Relaxed structures: Fm-3m MgO(100) on I-42d SiO2(001)

5 cells of MgO(100) on 2 of SiO2(001), with [031] along [110]; the film is strained by +4.4% and +4.4% in the plane and −2.1% along its normal. The learned potential PET-MAD placed the film on the substrate, for up to three pairs of terminations. DFT then relaxed up to 6 Å on each side of the interface, with the rest of the substrate held and the rest of the film rigid, and the same atoms of each slab alone.

The strained slab of Fm-3m MgO(100) alone (45 Mg and 45 O atoms), relaxed in r2SCAN+rVV10:
90
Lattice="4.8856 4.8856 0 -4.8856 4.8856 0 0 0 30.24" pbc="T T F"
O 0.823 1.333 6.89
Mg -1.132 2.31 6.939
O -3.086 3.287 6.89
Mg 1.8 3.287 6.939
O -0.155 4.264 6.89
Mg -2.109 5.241 6.939
O 2.777 5.242 6.89
Mg 0.822 6.218 6.939
O -1.132 7.196 6.89
Mg -0.155 9.15 6.939
Mg 0.823 1.333 8.964
O -1.131 2.31 8.972
Mg -3.086 3.287 8.964
O 1.8 3.287 8.972
Mg -0.155 4.264 8.964
O -2.109 5.242 8.972
Mg 2.777 5.242 8.964
O 0.823 6.219 8.972
Mg -1.132 7.196 8.964
O -0.154 9.15 8.972
O 0.823 1.333 11.019
Mg -1.131 2.31 11.022
O -3.085 3.287 11.019
Mg 1.8 3.287 11.022
O -0.154 4.264 11.019
Mg -2.108 5.241 11.022
O 2.777 5.242 11.019
Mg 0.823 6.219 11.022
O -1.131 7.196 11.019
Mg -0.154 9.15 11.022
Mg 0.824 1.333 13.072
O -1.131 2.31 13.072
Mg -3.085 3.287 13.072
O 1.801 3.287 13.072
Mg -0.154 4.264 13.072
O -2.108 5.242 13.072
Mg 2.778 5.242 13.072
O 0.824 6.219 13.072
Mg -1.131 7.196 13.072
O -0.154 9.15 13.072
O 0.824 1.333 15.12
Mg -1.131 2.31 15.12
O -3.085 3.287 15.12
Mg 1.801 3.287 15.12
O -0.154 4.264 15.12
Mg -2.108 5.242 15.12
O 2.778 5.242 15.12
Mg 0.824 6.219 15.12
O -1.131 7.196 15.12
Mg -0.154 9.15 15.12
Mg 0.824 1.333 17.168
O -1.131 2.31 17.168
Mg -3.085 3.287 17.168
O 1.801 3.287 17.168
Mg -0.154 4.264 17.168
O -2.108 5.242 17.168
Mg 2.778 5.242 17.168
O 0.824 6.219 17.168
Mg -1.131 7.196 17.168
O -0.154 9.15 17.168
O 0.823 1.331 19.208
Mg -1.13 2.306 19.221
O -3.086 3.286 19.208
Mg 1.802 3.283 19.221
O -0.154 4.263 19.208
Mg -2.107 5.237 19.221
O 2.777 5.24 19.208
Mg 0.824 6.215 19.221
O -1.131 7.194 19.208
Mg -0.153 9.146 19.221
Mg 0.827 1.334 21.274
O -1.131 2.307 21.256
Mg -3.082 3.288 21.274
O 1.8 3.284 21.256
Mg -0.15 4.266 21.274
O -2.108 5.238 21.256
Mg 2.781 5.243 21.274
O 0.823 6.215 21.256
Mg -1.127 7.197 21.274
O -0.154 9.146 21.256
O 0.824 1.331 23.339
Mg -1.129 2.31 23.314
O -3.084 3.286 23.339
Mg 1.803 3.287 23.314
O -0.153 4.263 23.339
Mg -2.106 5.241 23.314
O 2.779 5.24 23.339
Mg 0.826 6.218 23.314
O -1.13 7.194 23.339
Mg -0.151 9.149 23.314
